Relaxed structures: Pm-3m BaMoO3(111) on Pnma Ni3B(010)

3 cells of BaMoO3(111) on 4 of Ni3B(010), with [2-1-1] along [102]; the film is strained by +4.1% and +1.2% in the plane and −1.8% along its normal. The learned potential PET-MAD placed the film on the substrate, for up to three pairs of terminations. DFT then relaxed up to 6 Å on each side of the interface, with the rest of the substrate held and the rest of the film rigid, and the same atoms of each slab alone.

The interface (32 B, 15 Ba, 15 Mo, 96 Ni and 45 O atoms), relaxed in r2SCAN+rVV10:
203
Lattice="8.6554 5.1392 0 -8.6554 5.1392 0 0 0 38.4" pbc="T T F"
Ni 0.685 1.649 7.53
Ni -2.857 4.216 7.53
Ni 1.47 4.216 7.53
Ni 5.798 4.216 7.53
Ni -3.643 6.788 7.53
Ni 0.685 6.788 7.53
Ni 5.013 6.788 7.53
Ni 1.47 9.356 7.53
Ni -1.563 2.423 8.614
Ni 2.764 2.423 8.614
Ni -4.934 4.995 8.614
Ni -0.606 4.995 8.614
Ni 3.721 4.995 8.614
Ni 8.049 4.995 8.614
Ni -1.563 7.562 8.614
Ni 2.764 7.562 8.614
B -4.055 3.183 8.688
B 0.273 3.183 8.688
B 4.601 3.183 8.688
B -6.772 5.75 8.687
B -2.444 5.75 8.687
B 1.883 5.75 8.687
B 6.211 5.75 8.687
B 0.273 8.322 8.688
Ni 0.659 1.638 9.915
Ni -2.827 4.205 9.916
Ni 1.5 4.205 9.916
Ni 5.828 4.205 9.916
Ni -3.668 6.777 9.915
Ni 0.659 6.777 9.915
Ni 4.987 6.777 9.915
Ni 1.5 9.344 9.916
Ni -1.5 0.93 10.681
Ni -4.996 3.501 10.682
Ni -0.668 3.501 10.682
Ni 3.66 3.501 10.682
Ni -5.828 6.069 10.681
Ni -1.5 6.069 10.681
Ni 2.828 6.069 10.681
Ni -0.668 8.64 10.682
B -0.263 1.967 11.91
Ni -2.727 2.713 11.924
Ni 1.6 2.713 11.924
B -6.232 4.537 11.912
B -1.904 4.537 11.912
B 2.424 4.537 11.912
B 6.751 4.537 11.912
Ni -8.094 5.284 11.924
Ni -3.766 5.284 11.924
Ni 0.562 5.284 11.924
Ni 4.889 5.284 11.924
B -4.591 7.106 11.91
B -0.263 7.106 11.91
B 4.064 7.106 11.91
Ni -2.727 7.853 11.924
Ni 1.6 7.853 11.924
Ni -1.494 0.927 13.138
Ni -4.997 3.496 13.138
Ni -0.669 3.496 13.138
Ni 3.658 3.496 13.138
Ni -5.822 6.066 13.138
Ni -1.495 6.066 13.138
Ni 2.833 6.066 13.138
Ni -0.669 8.635 13.138
Ni 0.669 1.643 13.946
Ni -2.833 4.213 13.946
Ni 1.495 4.213 13.946
Ni 5.822 4.213 13.946
Ni -3.658 6.782 13.946
Ni 0.669 6.782 13.946
Ni 4.997 6.782 13.946
Ni 1.494 9.352 13.946
Ni -1.618 2.42 15.211
Ni 2.744 2.416 15.183
B -4.086 3.178 15.159
B 0.255 3.157 15.179
B 4.609 3.154 15.19
Ni -4.92 5.008 15.195
Ni -0.56 4.982 15.164
Ni 3.755 4.966 15.171
Ni 8.073 5.008 15.172
B 1.892 5.732 15.183
B 6.195 5.719 15.208
B -6.776 5.757 15.181
B -2.426 5.757 15.157
Ni -1.621 7.594 15.175
Ni 2.707 7.581 15.193
B 0.253 8.336 15.151
Ni 0.63 6.803 16.348
Ni 0.638 1.641 16.439
Ni 1.534 4.148 16.379
Ni -2.873 4.236 16.373
Ni -7.189 4.28 16.418
Ni -3.675 6.774 16.434
Ni 4.931 6.762 16.382
Ni 5.77 4.188 16.455
Ni -1.528 6.044 17.14
Ni -0.637 3.523 17.224
Ni 2.825 6.012 17.179
Ni 7.125 5.993 17.217
Ni -0.696 8.662 17.217
Ni -5.035 3.511 17.273
Ni 3.634 3.457 17.293
Ni -5.85 6.156 17.274
Ni -2.679 2.706 18.219
B -6.325 4.644 18.343
Ni 0.646 5.277 18.294
B -0.3 7.068 18.28
B -0.393 1.956 18.445
B -1.951 4.51 18.368
B 4.09 7.117 18.373
Ni 1.505 7.839 18.353
Ni -3.789 5.183 18.515
B -4.528 7.048 18.478
Ni 1.454 2.7 18.624
B 2.467 4.457 18.552
B 6.853 4.517 18.553
Ni -8.187 5.296 18.563
Ni 4.886 5.266 18.559
Ni -2.71 7.777 18.572
Ni -1.269 5.912 19.519
Ni 2.758 6.138 19.566
Ni -1.731 1.06 19.701
Ni 3.721 3.439 19.744
Ni -0.541 8.42 19.708
Ni -0.884 3.408 19.781
Ni -5.726 6.074 19.775
Ni -3.851 2.686 20.141
Mo 2.692 8.673 20.154
Mo 1.071 4.572 20.574
Mo 6.072 4.121 20.669
O -5.501 6.154 21.708
O -1.028 8.379 21.718
Ba 0.457 0.816 21.819
O -1.122 3.26 21.81
O 4.616 3.33 21.818
Ba -2.744 5.716 21.782
O 6.268 5.873 21.77
O 1.768 8.474 21.826
O 0.53 5.949 21.856
O -3.894 3.17 21.97
O 1.866 3.438 21.95
Ba 3.446 5.902 22.204
Mo -2.398 2.427 22.946
Mo 0.354 7.573 22.935
Mo 3.25 2.47 22.975
Ba -5.397 4.162 24.037
O -1.004 1.581 24.119
O 1.842 1.588 24.131
O -2.469 4.14 24.122
Ba 6.209 4.123 24.112
Ba 0.363 4.193 24.075
O -3.944 6.696 24.084
O -1.077 6.71 24.09
O 0.366 9.311 24.11
O 3.299 4.127 24.221
O 4.826 6.697 24.232
O 1.821 6.768 24.173
Mo 0.4 0.725 25.288
Mo -2.484 5.859 25.274
Mo 3.294 5.868 25.346
Ba -2.484 2.434 26.402
O 0.4 2.432 26.403
Ba 3.286 2.434 26.402
O -6.813 5.007 26.4
O -3.925 5.007 26.401
O -1.043 5.007 26.4
O 1.845 5.007 26.401
O 4.728 5.007 26.4
O 7.615 5.007 26.401
O -2.485 7.571 26.403
Ba 0.401 7.574 26.402
O 3.285 7.571 26.403
Mo -5.37 4.15 27.505
Mo 0.4 4.15 27.505
Mo 6.17 4.15 27.505
O -3.946 3.316 28.652
O -1.02 3.316 28.651
O 1.825 3.316 28.652
O 4.75 3.316 28.651
O -5.369 5.812 28.659
O 0.401 5.812 28.659
O 6.171 5.812 28.659
O -1.06 8.455 28.652
O 1.865 8.455 28.651
Ba 0.399 0.724 28.77
Ba -2.486 5.863 28.77
Ba 3.284 5.863 28.77
Mo -2.487 2.453 29.986
Mo 3.283 2.453 29.986
Mo 0.398 7.593 29.986
O -1.118 1.658 30.828
O 1.917 1.656 30.829
O -2.486 4.035 30.85
O 3.284 4.035 30.85
O -4.003 6.797 30.828
O -0.968 6.795 30.829
O 1.767 6.797 30.828
O 4.802 6.795 30.829
O 0.399 9.174 30.85
Ba -5.374 4.178 30.93
Ba 0.397 4.178 30.93
Ba 6.167 4.178 30.93

The strained slab of Pm-3m BaMoO3(111) alone (15 Ba, 15 Mo and 45 O atoms), relaxed in r2SCAN+rVV10:
75
Lattice="8.6554 5.1392 0 -8.6554 5.1392 0 0 0 23.04" pbc="T T F"
Mo -5.49 4.142 6.618
Mo 0.281 4.142 6.619
Mo 6.05 4.142 6.618
O -4.004 3.212 7.185
O -1.205 3.213 7.187
O 1.766 3.212 7.184
O 4.565 3.212 7.186
O -5.49 5.904 7.159
O 0.279 5.905 7.159
O 6.051 5.905 7.159
O -1.12 8.352 7.186
O 1.679 8.352 7.186
Ba 0.28 0.708 7.412
Ba -2.605 5.848 7.412
Ba 3.165 5.848 7.413
Mo -2.605 2.402 8.397
Mo 3.165 2.402 8.397
Mo 0.279 7.542 8.397
O -2.606 4.153 9.542
O 3.164 4.153 9.542
O 0.279 9.293 9.542
O -1.147 1.531 9.552
O 1.705 1.531 9.551
O -4.032 6.67 9.552
O -1.18 6.67 9.552
O 1.738 6.67 9.552
O 4.59 6.67 9.552
Ba -5.491 4.103 9.733
Ba 0.279 4.102 9.733
Ba 6.049 4.102 9.733
Mo 0.279 0.692 10.763
Mo -2.606 5.831 10.763
Mo 3.164 5.831 10.763
Ba -2.606 2.401 11.887
O 0.278 2.398 11.888
Ba 3.164 2.401 11.887
O -6.935 4.973 11.885
O -4.047 4.974 11.886
O -1.165 4.973 11.885
O 1.723 4.974 11.886
O 4.606 4.973 11.885
O 7.493 4.974 11.886
O -2.607 7.537 11.888
Ba 0.279 7.54 11.887
O 3.163 7.537 11.888
Mo -5.492 4.116 12.989
Mo 0.278 4.116 12.989
Mo 6.048 4.116 12.989
O -4.067 3.282 14.137
O -1.142 3.282 14.136
O 1.703 3.282 14.137
O 4.628 3.282 14.136
O -5.491 5.778 14.144
O 0.279 5.778 14.144
O 6.049 5.778 14.144
O -1.182 8.421 14.137
O 1.743 8.421 14.136
Ba 0.277 0.69 14.255
Ba -2.608 5.83 14.255
Ba 3.162 5.83 14.255
Mo -2.609 2.42 15.471
Mo 3.161 2.42 15.471
Mo 0.276 7.559 15.471
O -1.24 1.624 16.312
O 1.795 1.622 16.314
O -2.608 4.001 16.334
O 3.163 4.001 16.334
O -4.125 6.764 16.312
O -1.09 6.761 16.314
O 1.645 6.764 16.312
O 4.68 6.761 16.314
O 0.277 9.14 16.334
Ba -5.496 4.144 16.414
Ba 0.275 4.144 16.414
Ba 6.045 4.144 16.414

The interface (32 B, 15 Ba, 15 Mo, 96 Ni and 45 O atoms), relaxed in r2SCAN+rVV10:
203
Lattice="8.6554 5.1392 0 -8.6554 5.1392 0 0 0 38.4" pbc="T T F"
Ni -1.607 2.408 7.568
Ni 2.721 2.408 7.568
Ni -4.889 4.976 7.565
Ni -0.561 4.976 7.565
Ni 3.766 4.976 7.565
Ni 8.094 4.976 7.565
Ni -1.607 7.547 7.568
Ni 2.721 7.547 7.568
B -4.162 3.189 7.712
B 0.165 3.189 7.712
B 4.493 3.189 7.712
B -6.66 5.758 7.714
B -2.333 5.758 7.714
B 1.995 5.758 7.714
B 6.323 5.758 7.714
B 0.165 8.328 7.712
Ni 0.641 1.612 8.662
Ni -2.811 4.181 8.663
Ni 1.517 4.181 8.663
Ni 5.845 4.181 8.663
Ni -3.686 6.751 8.662
Ni 0.641 6.751 8.662
Ni 4.969 6.751 8.662
Ni 1.517 9.32 8.663
Ni -1.511 0.917 9.601
Ni -4.986 3.49 9.6
Ni -0.658 3.49 9.6
Ni 3.67 3.49 9.6
Ni -5.839 6.056 9.601
Ni -1.511 6.056 9.601
Ni 2.816 6.056 9.601
Ni -0.658 8.63 9.6
B -0.256 1.964 10.813
Ni -2.738 2.716 10.783
Ni 1.59 2.716 10.783
B -6.241 4.532 10.817
B -1.913 4.532 10.817
B 2.414 4.532 10.817
B 6.742 4.532 10.817
Ni -8.084 5.287 10.784
Ni -3.756 5.287 10.784
Ni 0.572 5.287 10.784
Ni 4.899 5.287 10.784
B -4.584 7.103 10.813
B -0.256 7.103 10.813
B 4.072 7.103 10.813
Ni -2.738 7.855 10.783
Ni 1.59 7.855 10.783
Ni -1.494 0.927 12.027
Ni -4.997 3.496 12.027
Ni -0.669 3.496 12.027
Ni 3.658 3.496 12.027
Ni -5.822 6.066 12.027
Ni -1.495 6.066 12.027
Ni 2.833 6.066 12.027
Ni -0.669 8.635 12.027
Ni 0.669 1.643 12.835
Ni -2.833 4.213 12.835
Ni 1.495 4.213 12.835
Ni 5.822 4.213 12.835
Ni -3.658 6.782 12.835
Ni 0.669 6.782 12.835
Ni 4.997 6.782 12.835
Ni 1.494 9.352 12.835
Ni -1.599 2.431 14.066
Ni 2.729 2.431 14.066
B -4.061 3.174 14.066
B 0.266 3.174 14.066
B 4.594 3.174 14.066
Ni -4.893 5.001 14.066
Ni -0.565 5.001 14.066
Ni 3.763 5.001 14.066
Ni 8.091 5.001 14.066
B -6.758 5.744 14.066
B -2.43 5.744 14.066
B 1.898 5.744 14.066
B 6.225 5.744 14.066
Ni -1.599 7.57 14.066
Ni 2.729 7.57 14.066
B 0.266 8.313 14.066
Ni 0.66 1.633 15.3
Ni -2.865 4.198 15.296
Ni 1.513 4.211 15.283
Ni 5.823 4.231 15.298
Ni -3.677 6.797 15.292
Ni 0.707 6.818 15.313
Ni 5.005 6.775 15.305
Ni 1.495 9.362 15.325
Ni -1.496 6.057 16.025
Ni -1.469 0.909 16.125
Ni -0.676 3.473 16.067
Ni 3.663 3.533 16.112
Ni -5.862 6.087 16.095
Ni -0.638 8.665 16.099
Ni -5.054 3.424 16.153
Ni 2.857 6.079 16.165
B -2 4.509 17.219
Ni 0.575 5.27 17.223
Ni -2.726 2.651 17.34
Ni 1.583 2.693 17.337
Ni -3.895 5.218 17.264
B -4.573 7.109 17.283
B -0.304 7.101 17.299
Ni -2.666 7.866 17.255
B -0.27 1.969 17.372
B 2.445 4.546 17.367
B 6.844 4.531 17.365
B -6.169 4.587 17.396
Ni 4.941 5.327 17.41
Ni -8.044 5.307 17.474
B 4.075 7.121 17.455
Ni 1.545 7.897 17.509
Ni -1.571 6.006 18.411
Ni -0.697 3.595 18.494
Ni -1.471 0.916 18.617
Ni 3.675 3.472 18.574
Ni -5.829 6.163 18.604
Ni -0.6 8.576 18.609
Ni -5.138 3.463 18.724
Ni 2.893 6.103 18.689
Ni -3.578 6.718 19.125
Ni 5.827 4.11 19.239
Ni -2.898 4.207 19.196
Ni 1.514 4.162 19.191
Ni 0.471 6.334 19.286
Ni 0.566 1.846 19.506
Ni 5.138 6.916 19.549
Ni -7.257 4.591 19.676
Mo 1.924 7.609 20.349
Mo -1.479 2.856 20.616
Mo 4.345 2.842 20.864
O -2.919 1.842 21.637
O 0.118 1.915 21.691
Ba 7.409 4.416 21.719
O -7.113 4.662 21.656
Ba -4.317 4.543 21.803
O -1.414 4.452 21.831
O 0.037 6.935 21.814
O 2.933 1.975 21.877
Ba 1.467 4.49 21.908
O 4.386 4.516 21.876
O 2.962 7.038 21.869
O -2.837 7.06 21.877
Mo 1.498 1.078 22.853
Mo -1.38 6.184 22.855
Mo 4.421 6.169 22.91
O 0.064 0.199 24.022
Ba -1.379 2.754 24.049
Ba 1.494 7.925 23.993
O -4.23 2.774 24.059
O 1.483 2.765 24.089
Ba 4.414 2.757 24.135
O -5.719 5.328 24.061
O -2.825 5.338 24.074
O 0.04 5.327 24.081
O 2.972 5.345 24.107
O 5.875 5.342 24.052
O -1.361 7.91 24.061
Mo -4.252 4.475 25.22
Mo 1.506 4.482 25.243
Mo 7.288 4.481 25.216
O -1.374 1.044 26.336
Ba 1.512 1.047 26.335
O -5.699 3.62 26.334
O -2.816 3.62 26.333
O 0.071 3.62 26.334
O 2.954 3.62 26.333
O 5.842 3.62 26.334
O -4.259 6.184 26.336
Ba -1.373 6.186 26.335
O 1.511 6.184 26.336
Ba 4.397 6.186 26.335
O 0.069 8.759 26.333
Mo -1.373 2.763 27.438
Mo 4.397 2.763 27.438
Mo 1.512 7.902 27.438
O -2.794 1.929 28.584
O 0.051 1.928 28.585
O 2.976 1.929 28.584
O -7.143 4.425 28.592
O -1.373 4.425 28.592
O 4.397 4.425 28.592
O -2.834 7.067 28.585
O 0.091 7.068 28.584
O 2.936 7.067 28.585
Ba -4.26 4.476 28.703
Ba 1.51 4.476 28.703
Ba 7.281 4.476 28.703
Mo 1.51 1.066 29.919
Mo -1.375 6.205 29.919
Mo 4.395 6.205 29.919
O 0.143 0.268 30.762
O -4.26 2.647 30.783
O 1.511 2.647 30.783
O -5.776 5.41 30.761
O -2.742 5.407 30.762
O -0.006 5.41 30.761
O 3.028 5.407 30.762
O 5.764 5.41 30.761
O -1.374 7.786 30.783
Ba -1.377 2.791 30.863
Ba 4.393 2.791 30.863
Ba 1.508 7.93 30.863

The interface (32 B, 15 Ba, 15 Mo, 96 Ni and 45 O atoms), relaxed in r2SCAN+rVV10:
203
Lattice="8.6554 5.1392 0 -8.6554 5.1392 0 0 0 38.4" pbc="T T F"
Ni -1.444 0.912 7.441
Ni -5.048 3.484 7.441
Ni -0.72 3.484 7.441
Ni 3.607 3.484 7.441
Ni -5.771 6.051 7.441
Ni -1.444 6.051 7.441
Ni 2.884 6.051 7.441
Ni -0.72 8.623 7.441
Ni 0.711 1.646 8.02
Ni -2.874 4.216 8.022
Ni 1.454 4.216 8.022
Ni 5.782 4.216 8.022
Ni -3.617 6.785 8.02
Ni 0.711 6.785 8.02
Ni 5.039 6.785 8.02
Ni 1.454 9.355 8.022
Ni -1.621 2.427 9.327
Ni 2.706 2.427 9.327
B -4.053 3.156 9.272
B 0.274 3.156 9.272
B 4.602 3.156 9.272
Ni -4.869 4.996 9.327
Ni -0.541 4.996 9.327
Ni 3.786 4.996 9.327
Ni 8.114 4.996 9.327
B -6.768 5.727 9.273
B -2.44 5.727 9.273
B 1.888 5.727 9.273
B 6.215 5.727 9.273
Ni -1.621 7.566 9.327
Ni 2.706 7.566 9.327
B 0.274 8.296 9.272
Ni 0.661 1.637 10.525
Ni -2.826 4.207 10.525
Ni 1.501 4.207 10.525
Ni 5.829 4.207 10.525
Ni -3.667 6.777 10.525
Ni 0.661 6.777 10.525
Ni 4.989 6.777 10.525
Ni 1.501 9.346 10.525
Ni -1.501 0.929 11.327
Ni -4.991 3.499 11.327
Ni -0.664 3.499 11.327
Ni 3.664 3.499 11.327
Ni -5.829 6.068 11.327
Ni -1.501 6.068 11.327
Ni 2.826 6.068 11.327
Ni -0.663 8.638 11.327
B -0.266 1.965 12.55
Ni -2.729 2.708 12.55
Ni 1.599 2.708 12.55
B -6.225 4.535 12.55
B -1.898 4.535 12.55
B 2.43 4.535 12.55
B 6.758 4.535 12.55
Ni -8.091 5.278 12.55
Ni -3.763 5.278 12.55
Ni 0.565 5.278 12.55
Ni 4.893 5.278 12.55
B -4.594 7.104 12.55
B -0.266 7.104 12.55
B 4.061 7.104 12.55
Ni -2.729 7.847 12.55
Ni 1.599 7.847 12.55
Ni -1.494 0.927 13.781
Ni -4.997 3.496 13.781
Ni -0.669 3.496 13.781
Ni 3.658 3.496 13.781
Ni -5.822 6.066 13.781
Ni -1.495 6.066 13.781
Ni 2.833 6.066 13.781
Ni -0.669 8.635 13.781
Ni 0.659 1.636 14.578
Ni -2.83 4.206 14.586
Ni 1.493 4.224 14.569
Ni 5.811 4.218 14.594
Ni -3.66 6.776 14.579
Ni 0.676 6.804 14.575
Ni 5.003 6.774 14.584
Ni 1.497 9.355 14.589
Ni 2.709 2.401 15.769
B -4.052 3.158 15.806
B 0.275 3.183 15.792
B 4.578 3.167 15.8
Ni -4.907 4.97 15.847
Ni -0.538 5.018 15.817
Ni 3.73 5.013 15.842
Ni 8.092 5.024 15.847
B -6.773 5.733 15.806
B 6.235 5.737 15.814
B -2.398 5.752 15.778
B 1.874 5.779 15.804
Ni -1.602 7.606 15.843
B 0.259 8.351 15.788
Ni -1.582 2.425 15.857
Ni 2.741 7.583 15.862
Ni 0.665 1.677 17.038
Ni -2.818 4.21 17.024
Ni 1.527 4.243 17.001
Ni -3.661 6.744 17.01
Ni 4.999 6.775 17.035
Ni 0.619 6.862 17.021
Ni 5.785 4.228 17.057
Ni 1.518 9.363 17.064
Ni 3.596 3.36 17.762
Ni -1.487 6.071 17.846
Ni -1.511 0.918 17.948
Ni -0.596 3.586 17.932
Ni -5.813 6.056 17.881
Ni -0.674 8.787 17.941
Ni -4.95 3.428 18.024
Ni 2.781 6.173 17.977
B -0.256 1.995 18.935
B 2.41 4.49 18.869
B -1.925 4.611 18.915
B 4.382 6.92 18.933
Ni 0.626 5.344 19.016
B -4.549 7.151 19.032
B -0.365 7.198 18.997
Ni -2.634 7.787 18.994
Ni 1.495 7.918 19.03
Ni 1.641 2.663 19.094
Ni -2.573 2.807 19.103
B -6.171 4.52 19.13
B 6.541 4.565 19.075
Ni 4.513 4.958 19.104
Ni -3.773 5.271 19.063
Ni -8.036 5.393 19.108
Mo -5.767 6.042 20.54
Mo 6.04 6.071 20.561
Mo 0.022 6.637 21.023
Ba 3.204 8.09 21.741
Ba 0.103 3.124 21.831
O -4.285 5.606 21.906
O 7.377 5.638 21.917
O -1.399 5.75 21.95
O 4.509 5.658 21.921
O 1.563 5.767 21.936
Ba -2.988 8.157 21.916
O 2.96 3.295 22.044
O -7.151 5.685 21.953
O 0.122 8.309 21.959
O -2.717 3.247 22.065
Mo -2.828 4.83 23.006
Mo 2.995 4.875 22.969
Mo 0.129 9.96 23.01
Ba -5.703 6.586 24.126
Ba 5.906 6.565 24.13
O 0.102 1.465 24.183
O -4.236 4.027 24.19
O 4.432 4.048 24.197
O -1.331 4.063 24.217
O 1.528 4.072 24.195
O -2.821 6.598 24.188
Ba 0.111 6.565 24.242
O 3.011 6.616 24.174
O -1.337 9.131 24.188
O 1.563 9.139 24.194
Mo 0.103 3.176 25.349
Mo -2.78 8.306 25.341
Mo 2.989 8.304 25.328
O -1.336 2.309 26.454
O 1.547 2.309 26.453
O -5.666 4.872 26.456
Ba -2.78 4.875 26.454
O 0.104 4.872 26.456
Ba 2.99 4.875 26.454
O 5.875 4.872 26.456
O -4.221 7.448 26.454
O -1.338 7.448 26.453
O 1.55 7.448 26.454
O 4.432 7.448 26.453
Ba 0.105 10.014 26.454
Mo -5.666 6.591 27.557
Mo 0.105 6.591 27.557
Mo 5.875 6.591 27.557
O -2.78 3.113 28.712
O 2.99 3.113 28.712
O -7.086 5.757 28.704
O -4.241 5.756 28.704
O -1.316 5.757 28.704
O 1.529 5.756 28.704
O 4.455 5.757 28.704
O 7.299 5.756 28.704
O 0.105 8.252 28.712
Ba 0.103 3.165 28.822
Ba -2.782 8.304 28.822
Ba 2.988 8.304 28.822
Mo -2.782 4.894 30.039
Mo 2.988 4.894 30.039
Mo 0.103 10.033 30.039
O 0.104 1.336 30.902
O -4.149 4.096 30.882
O -1.413 4.099 30.88
O 1.621 4.096 30.882
O 4.357 4.099 30.88
O -2.781 6.475 30.902
O 2.989 6.475 30.902
O -1.264 9.236 30.882
O 1.472 9.238 30.88
Ba -5.669 6.619 30.982
Ba 0.101 6.619 30.982
Ba 5.871 6.619 30.982
